Relaxed structures: P-4m2 AlInAs2(100) [zincblende (110)] on Pna21 CdP2(100)

6 cells of AlInAs2(100) on 5 of CdP2(100), with [001] along [012]; the film is strained by −0.2% and −4.5% in the plane and +1.6% along its normal. The learned potential PET-MAD placed the film on the substrate, for up to three pairs of terminations. DFT then relaxed up to 6 Å on each side of the interface, with the rest of the substrate held and the rest of the film rigid, and the same atoms of each slab alone.

The strained slab of P-4m2 AlInAs2(100) [zincblende (110)] alone (36 Al, 72 As and 36 In atoms), relaxed in r2SCAN+rVV10:
144
Lattice="-10.3401 5.4024 0 -5.1701 -10.8047 0 0 0 38.4" pbc="T T F"
As -8.116 -8.123 7.386
As -13.287 -5.422 7.386
As -6.394 -4.521 7.387
As -11.565 -1.82 7.388
As -4.669 -0.919 7.386
As -9.84 1.782 7.387
In -8.547 -5.7 8.06
In -13.718 -2.999 8.061
In -6.823 -2.097 8.061
In -11.994 0.603 8.061
In -5.1 1.503 8.062
In -10.27 4.204 8.061
Al -7.2 -8.613 9.614
Al -12.369 -5.912 9.614
Al -5.475 -5.011 9.615
Al -10.645 -2.31 9.615
Al -3.753 -1.409 9.614
Al -8.922 1.292 9.614
As -5.098 -7.428 9.697
As -10.268 -4.726 9.697
As -3.373 -3.826 9.697
As -8.544 -1.125 9.697
As -1.65 -0.225 9.697
As -6.82 2.477 9.697
As -8.305 -8.028 11.77
In -8.928 -5.501 11.812
As -13.475 -5.326 11.77
As -6.582 -4.426 11.77
In -14.099 -2.8 11.812
In -7.205 -1.899 11.812
As -11.752 -1.725 11.77
As -4.858 -0.825 11.77
In -12.375 0.802 11.813
In -5.482 1.702 11.812
As -10.028 1.877 11.77
In -10.652 4.403 11.812
Al -7.2 -8.615 13.884
As -5.102 -7.426 13.884
Al -12.37 -5.914 13.884
Al -5.477 -5.013 13.884
As -10.272 -4.725 13.884
As -3.379 -3.825 13.884
Al -10.647 -2.312 13.884
Al -3.753 -1.412 13.884
As -8.549 -1.124 13.884
As -1.656 -0.223 13.884
Al -8.923 1.29 13.884
As -6.826 2.478 13.884
As -8.327 -8.001 15.986
In -8.938 -5.48 15.986
As -13.497 -5.3 15.986
As -6.603 -4.399 15.986
In -14.108 -2.779 15.986
In -7.214 -1.879 15.986
As -11.774 -1.698 15.986
As -4.88 -0.798 15.986
In -12.384 0.822 15.986
In -5.491 1.723 15.986
As -10.05 1.903 15.986
In -10.661 4.424 15.986
Al -7.2 -8.615 18.088
As -5.102 -7.426 18.088
Al -12.37 -5.914 18.088
Al -5.477 -5.013 18.088
As -10.272 -4.725 18.088
As -3.379 -3.825 18.088
Al -10.647 -2.312 18.088
Al -3.753 -1.412 18.088
As -8.549 -1.124 18.088
As -1.656 -0.223 18.088
Al -8.923 1.29 18.088
As -6.826 2.478 18.088
As -8.327 -8.001 20.19
In -8.938 -5.48 20.19
As -13.497 -5.3 20.19
As -6.603 -4.399 20.19
In -14.108 -2.779 20.19
In -7.214 -1.879 20.19
As -11.774 -1.698 20.19
As -4.88 -0.798 20.19
In -12.384 0.822 20.19
In -5.491 1.723 20.19
As -10.05 1.903 20.19
In -10.661 4.424 20.19
Al -7.2 -8.615 22.292
As -5.102 -7.426 22.292
Al -12.37 -5.914 22.292
Al -5.477 -5.013 22.292
As -10.272 -4.725 22.292
As -3.379 -3.825 22.292
Al -10.647 -2.312 22.292
Al -3.753 -1.412 22.292
As -8.549 -1.124 22.292
As -1.656 -0.223 22.292
Al -8.923 1.29 22.292
As -6.826 2.478 22.292
As -8.327 -8.001 24.394
In -8.938 -5.48 24.394
As -13.497 -5.3 24.394
As -6.603 -4.399 24.394
In -14.108 -2.779 24.394
In -7.214 -1.879 24.394
As -11.774 -1.698 24.394
As -4.88 -0.798 24.394
In -12.384 0.822 24.394
In -5.491 1.723 24.394
As -10.05 1.903 24.394
In -10.661 4.424 24.394
Al -7.182 -8.625 26.462
As -5.074 -7.439 26.528
Al -12.352 -5.924 26.462
Al -5.459 -5.024 26.462
As -10.244 -4.738 26.528
As -3.351 -3.838 26.528
Al -10.629 -2.323 26.462
Al -3.735 -1.422 26.462
As -8.521 -1.136 26.528
As -1.627 -0.236 26.528
Al -8.905 1.279 26.462
As -6.797 2.465 26.528
As -8.346 -7.995 28.528
As -13.516 -5.294 28.528
As -6.623 -4.393 28.528
As -11.793 -1.692 28.528
As -4.899 -0.792 28.528
As -10.069 1.91 28.528
In -8.969 -5.463 28.736
In -14.139 -2.761 28.736
In -7.245 -1.861 28.736
In -12.415 0.84 28.736
In -5.522 1.741 28.736
In -10.692 4.442 28.736
Al -6.827 -8.802 30.23
Al -11.997 -6.101 30.23
Al -5.104 -5.201 30.23
Al -10.274 -2.5 30.23
Al -3.381 -1.599 30.23
Al -8.551 1.102 30.23
As -4.97 -7.488 31.015
As -10.14 -4.787 31.015
As -3.247 -3.887 31.015
As -8.417 -1.186 31.015
As -1.523 -0.285 31.015
As -6.693 2.416 31.015

The interface (36 Al, 72 As, 40 Cd, 36 In and 80 P atoms), relaxed in r2SCAN+rVV10:
264
Lattice="-10.3401 5.4024 0 -5.1701 -10.8047 0 0 0 57.6" pbc="T T F"
P -5.818 -8.306 7.227
P -10.988 -2.904 7.227
P -5.818 -2.904 7.227
P -10.988 2.499 7.227
P -5.818 2.499 7.227
Cd -12.715 -4.758 7.512
Cd -7.545 -4.758 7.512
Cd -2.375 -4.758 7.512
Cd -7.545 0.645 7.512
Cd -2.375 0.645 7.512
P -12.099 -6.962 8.519
P -6.929 -6.962 8.519
P -12.099 -1.56 8.519
P -6.929 -1.56 8.519
P -1.759 -1.56 8.519
P -4.46 -9.308 8.671
P -9.63 -3.906 8.671
P -4.46 -3.906 8.671
P -9.63 1.497 8.671
P -4.46 1.497 8.671
P -8.552 -7.787 9.777
P -13.722 -2.385 9.777
P -8.552 -2.385 9.777
P -3.382 -2.385 9.777
P -8.552 3.017 9.777
Cd -10.326 -5.959 10.118
Cd -5.156 -5.959 10.118
Cd -10.326 -0.557 10.118
Cd -5.156 -0.557 10.118
Cd -10.326 4.845 10.118
Cd -7.752 -8.645 12.011
Cd -12.922 -3.242 12.011
Cd -7.752 -3.242 12.011
Cd -2.582 -3.242 12.011
Cd -7.752 2.16 12.011
P -11.135 -5.085 12.346
P -5.965 -5.085 12.346
P -11.135 0.318 12.346
P -5.965 0.318 12.346
P -0.795 0.318 12.346
P -12.153 -6.628 13.47
P -6.983 -6.628 13.47
P -12.153 -1.226 13.47
P -6.983 -1.226 13.47
P -1.813 -1.226 13.47
P -14.738 -4.176 13.594
P -9.568 -4.176 13.594
P -4.398 -4.176 13.594
P -9.568 1.226 13.594
P -4.398 1.226 13.594
P -13.72 -5.72 14.718
P -8.55 -5.72 14.718
P -3.38 -5.72 14.718
P -8.55 -0.317 14.718
P -3.38 -0.317 14.718
Cd -10.337 -7.562 15.053
Cd -5.167 -7.562 15.053
Cd -10.337 -2.16 15.053
Cd -5.167 -2.16 15.053
Cd -10.337 3.242 15.053
Cd -12.922 -4.861 16.971
Cd -7.752 -4.861 16.971
Cd -2.582 -4.861 16.971
Cd -7.752 0.541 16.971
Cd -2.582 0.541 16.971
P -5.965 -8.421 17.306
P -11.135 -3.019 17.306
P -5.965 -3.019 17.306
P -11.135 2.384 17.306
P -5.965 2.384 17.306
P -12.153 -6.877 18.429
P -6.983 -6.877 18.429
P -12.153 -1.475 18.429
P -6.983 -1.475 18.429
P -1.813 -1.475 18.429
P -14.738 -3.927 18.554
P -9.568 -3.927 18.554
P -4.398 -3.927 18.554
P -9.568 1.475 18.554
P -4.398 1.475 18.554
P -8.55 -7.786 19.677
P -13.72 -2.384 19.677
P -8.55 -2.384 19.677
P -3.38 -2.384 19.677
P -8.55 3.019 19.677
Cd -10.337 -5.943 20.012
Cd -5.167 -5.944 20.012
Cd -10.337 -0.541 20.012
Cd -5.167 -0.541 20.012
Cd -10.337 4.861 20.012
Cd -2.471 -3.333 21.837
Cd -12.884 -3.261 21.934
Cd -7.723 -3.298 21.861
Cd -7.865 -8.535 22.027
Cd -7.71 2.249 21.962
P -6.01 -5.16 22.22
P -5.871 0.42 22.211
P -0.887 0.417 22.241
P -11.036 0.257 22.277
P -11.097 -5.106 22.375
P -6.972 -1.18 23.163
P -4.27 -4.372 23.306
P -1.912 -1.149 23.337
P -12.114 -1.271 23.392
P -12.208 -6.581 23.536
P -7.046 -6.56 23.489
P -14.791 -4.122 23.499
P -9.497 -4.105 23.549
P -9.45 1.144 23.512
P -4.475 1.326 23.651
Cd -5.188 -2.4 24.496
P -14.02 -5.784 24.612
P -3.549 -0.415 24.587
P -3.214 -5.657 24.714
P -8.219 -0.263 24.654
P -8.512 -5.549 24.844
Cd -5.085 -7.465 24.926
Cd -10.134 -2.039 24.868
Cd -10.571 3.032 24.852
Cd -10.636 -7.542 25.307
As -8.003 2.692 26.802
As -11.546 -4.298 26.876
As -5.216 -3.562 26.894
As -3.46 0.074 26.946
As -6.684 -7.335 27.038
Al -13.526 -5.667 26.994
Al -7.26 -4.952 26.991
Al -8.932 -8.274 27.224
As -10.314 -0.754 27.18
Al -10.317 1.683 27.181
Al -5.363 -1.304 27.641
Al -12.132 -2.151 27.738
As -14.997 -5.053 29.002
In -3.73 -4.213 29.031
In -1.849 -0.688 29.047
In -8.875 -1.666 29.146
In -5.519 -8.005 29.223
In -10.625 -5.133 29.176
As -8.238 -4.176 29.151
As -11.683 2.185 29.169
In -7.164 2.15 29.181
As -9.97 -7.667 29.347
As -3.287 -6.751 29.394
As -6.642 -0.399 29.412
As -4.99 -3.523 31.25
As -3.232 0.066 31.201
As -6.749 -7.127 31.331
Al -14.054 -5.612 31.259
Al -7.11 -4.706 31.28
As -11.947 -4.42 31.304
As -10.183 -0.849 31.279
Al -10.599 1.562 31.308
As -8.51 2.785 31.309
Al -8.822 -8.329 31.364
Al -12.299 -2.003 31.356
Al -5.354 -1.119 31.359
In -5.423 -7.882 33.405
As -9.982 -7.702 33.405
In -10.593 -5.181 33.405
As -15.152 -5.001 33.405
In -3.7 -4.281 33.405
As -8.259 -4.1 33.405
In -8.87 -1.58 33.405
As -13.429 -1.399 33.405
In -1.976 -0.679 33.405
As -6.536 -0.499 33.405
In -7.146 2.022 33.405
As -11.706 2.203 33.405
Al -8.855 -8.316 35.507
As -6.758 -7.127 35.507
Al -14.026 -5.614 35.507
Al -7.132 -4.714 35.507
As -11.928 -4.426 35.507
As -5.034 -3.526 35.507
Al -12.302 -2.013 35.507
Al -5.409 -1.112 35.507
As -10.204 -0.824 35.507
As -3.311 0.076 35.507
Al -10.579 1.589 35.507
As -8.481 2.777 35.507
In -5.423 -7.882 37.609
As -9.982 -7.702 37.609
In -10.593 -5.181 37.609
As -15.152 -5.001 37.609
In -3.7 -4.281 37.609
As -8.259 -4.1 37.609
In -8.87 -1.58 37.609
As -13.429 -1.399 37.609
In -1.976 -0.679 37.609
As -6.536 -0.499 37.609
In -7.146 2.022 37.609
As -11.706 2.203 37.609
Al -8.855 -8.316 39.711
As -6.758 -7.127 39.711
Al -14.026 -5.614 39.711
Al -7.132 -4.714 39.711
As -11.928 -4.426 39.711
As -5.034 -3.526 39.711
Al -12.302 -2.013 39.711
Al -5.409 -1.112 39.711
As -10.204 -0.824 39.711
As -3.311 0.076 39.711
Al -10.579 1.589 39.711
As -8.481 2.777 39.711
In -5.423 -7.882 41.813
As -9.982 -7.702 41.813
In -10.593 -5.181 41.813
As -15.152 -5.001 41.813
In -3.7 -4.281 41.813
As -8.259 -4.1 41.813
In -8.87 -1.58 41.813
As -13.429 -1.399 41.813
In -1.976 -0.679 41.813
As -6.536 -0.499 41.813
In -7.146 2.022 41.813
As -11.706 2.203 41.813
Al -8.855 -8.316 43.915
As -6.758 -7.127 43.915
Al -14.026 -5.614 43.915
Al -7.132 -4.714 43.915
As -11.928 -4.426 43.915
As -5.034 -3.526 43.915
Al -12.302 -2.013 43.915
Al -5.409 -1.112 43.915
As -10.204 -0.824 43.915
As -3.311 0.076 43.915
Al -10.579 1.589 43.915
As -8.481 2.777 43.915
In -5.413 -7.904 45.987
As -9.96 -7.729 46.031
In -10.583 -5.203 45.987
As -15.13 -5.028 46.031
In -3.69 -4.302 45.987
As -8.237 -4.127 46.031
In -8.86 -1.601 45.987
As -13.407 -1.426 46.031
In -1.966 -0.701 45.987
As -6.513 -0.526 46.031
In -7.136 2.001 45.987
As -11.683 2.175 46.031
As -6.752 -7.128 48.101
As -11.923 -4.427 48.101
As -5.029 -3.527 48.101
As -10.199 -0.826 48.101
As -3.306 0.075 48.101
As -8.476 2.776 48.101
Al -8.854 -8.314 48.185
Al -14.024 -5.613 48.185
Al -7.131 -4.713 48.185
Al -12.301 -2.011 48.185
Al -5.407 -1.111 48.185
Al -10.577 1.59 48.185
In -5.031 -8.103 49.737
In -10.201 -5.402 49.737
In -3.308 -4.501 49.737
In -8.478 -1.8 49.737
In -1.585 -0.9 49.737
In -6.755 1.802 49.737
As -9.771 -7.825 50.412
As -14.941 -5.123 50.412
As -8.048 -4.223 50.412
As -13.218 -1.522 50.412
As -6.325 -0.621 50.412
As -11.495 2.08 50.412

The strained slab of P-4m2 AlInAs2(100) [zincblende (110)] alone (36 Al, 72 As and 36 In atoms), relaxed in r2SCAN+rVV10:
144
Lattice="-10.3401 5.4024 0 -5.1701 -10.8047 0 0 0 38.4" pbc="T T F"
As -6.592 -7.192 7.372
As -11.762 -4.49 7.372
As -4.869 -3.59 7.372
As -10.039 -0.889 7.372
As -3.145 0.012 7.372
As -8.316 2.713 7.372
Al -8.451 -8.506 8.171
Al -13.621 -5.805 8.171
Al -6.727 -4.904 8.171
Al -11.897 -2.203 8.171
Al -5.004 -1.303 8.171
Al -10.174 1.398 8.171
In -5.423 -7.865 9.655
In -10.594 -5.164 9.655
In -3.7 -4.264 9.655
In -8.87 -1.563 9.655
In -1.977 -0.662 9.655
In -7.147 2.039 9.655
As -9.976 -7.692 9.868
As -15.146 -4.991 9.868
As -8.253 -4.091 9.867
As -13.422 -1.39 9.867
As -6.529 -0.489 9.868
As -11.699 2.212 9.868
Al -8.811 -8.329 11.94
As -6.696 -7.144 11.862
Al -13.981 -5.628 11.94
Al -7.087 -4.727 11.94
As -11.866 -4.443 11.862
As -4.973 -3.543 11.862
Al -12.257 -2.026 11.94
Al -5.364 -1.126 11.94
As -10.143 -0.841 11.862
As -3.249 0.059 11.861
Al -10.534 1.575 11.94
As -8.419 2.76 11.862
In -5.393 -7.884 14.007
As -9.952 -7.704 14.006
In -10.563 -5.183 14.007
As -15.122 -5.002 14.006
In -3.67 -4.283 14.007
As -8.229 -4.102 14.006
In -8.84 -1.582 14.007
As -13.399 -1.401 14.006
In -1.947 -0.681 14.007
As -6.506 -0.5 14.006
In -7.117 2.02 14.007
As -11.676 2.201 14.006
Al -8.826 -8.318 16.109
As -6.728 -7.129 16.109
Al -13.996 -5.616 16.109
Al -7.102 -4.716 16.109
As -11.898 -4.428 16.109
As -5.005 -3.528 16.109
Al -12.272 -2.015 16.109
Al -5.379 -1.114 16.109
As -10.175 -0.826 16.109
As -3.281 0.074 16.109
Al -10.549 1.587 16.109
As -8.451 2.775 16.109
In -5.393 -7.884 18.21
As -9.952 -7.704 18.21
In -10.563 -5.183 18.21
As -15.122 -5.002 18.21
In -3.67 -4.283 18.21
As -8.229 -4.102 18.21
In -8.84 -1.582 18.21
As -13.399 -1.401 18.21
In -1.947 -0.681 18.21
As -6.506 -0.5 18.21
In -7.117 2.02 18.21
As -11.676 2.201 18.21
Al -8.826 -8.318 20.313
As -6.728 -7.129 20.313
Al -13.996 -5.616 20.313
Al -7.102 -4.716 20.313
As -11.898 -4.428 20.313
As -5.005 -3.528 20.313
Al -12.272 -2.015 20.313
Al -5.379 -1.114 20.313
As -10.175 -0.826 20.313
As -3.281 0.074 20.313
Al -10.549 1.587 20.313
As -8.451 2.775 20.313
In -5.393 -7.884 22.414
As -9.952 -7.704 22.414
In -10.563 -5.183 22.414
As -15.122 -5.002 22.414
In -3.67 -4.283 22.414
As -8.229 -4.102 22.414
In -8.84 -1.582 22.414
As -13.399 -1.401 22.414
In -1.947 -0.681 22.414
As -6.506 -0.5 22.414
In -7.117 2.02 22.414
As -11.676 2.201 22.414
Al -8.826 -8.318 24.517
As -6.728 -7.129 24.516
Al -13.996 -5.616 24.517
Al -7.102 -4.716 24.517
As -11.898 -4.428 24.516
As -5.005 -3.528 24.516
Al -12.272 -2.015 24.517
Al -5.379 -1.114 24.517
As -10.175 -0.826 24.516
As -3.281 0.074 24.516
Al -10.549 1.587 24.517
As -8.451 2.775 24.516
In -5.383 -7.906 26.588
As -9.93 -7.731 26.633
In -10.553 -5.204 26.588
As -15.1 -5.03 26.633
In -3.66 -4.304 26.588
As -8.207 -4.129 26.633
In -8.83 -1.603 26.588
As -13.377 -1.428 26.633
In -1.937 -0.703 26.588
As -6.484 -0.528 26.633
In -7.107 1.999 26.588
As -11.654 2.173 26.633
As -6.723 -7.13 28.702
As -11.893 -4.429 28.702
As -4.999 -3.529 28.702
As -10.169 -0.828 28.702
As -3.276 0.073 28.702
As -8.446 2.774 28.702
Al -8.824 -8.316 28.787
Al -13.994 -5.615 28.787
Al -7.101 -4.714 28.787
Al -12.271 -2.013 28.787
Al -5.377 -1.113 28.787
Al -10.547 1.588 28.787
In -5.002 -8.105 30.338
In -10.172 -5.404 30.338
In -3.278 -4.503 30.338
In -8.448 -1.802 30.338
In -1.555 -0.902 30.338
In -6.725 1.8 30.338
As -9.742 -7.826 31.014
As -14.912 -5.125 31.014
As -8.018 -4.225 31.014
As -13.188 -1.524 31.014
As -6.295 -0.623 31.014
As -11.465 2.078 31.014
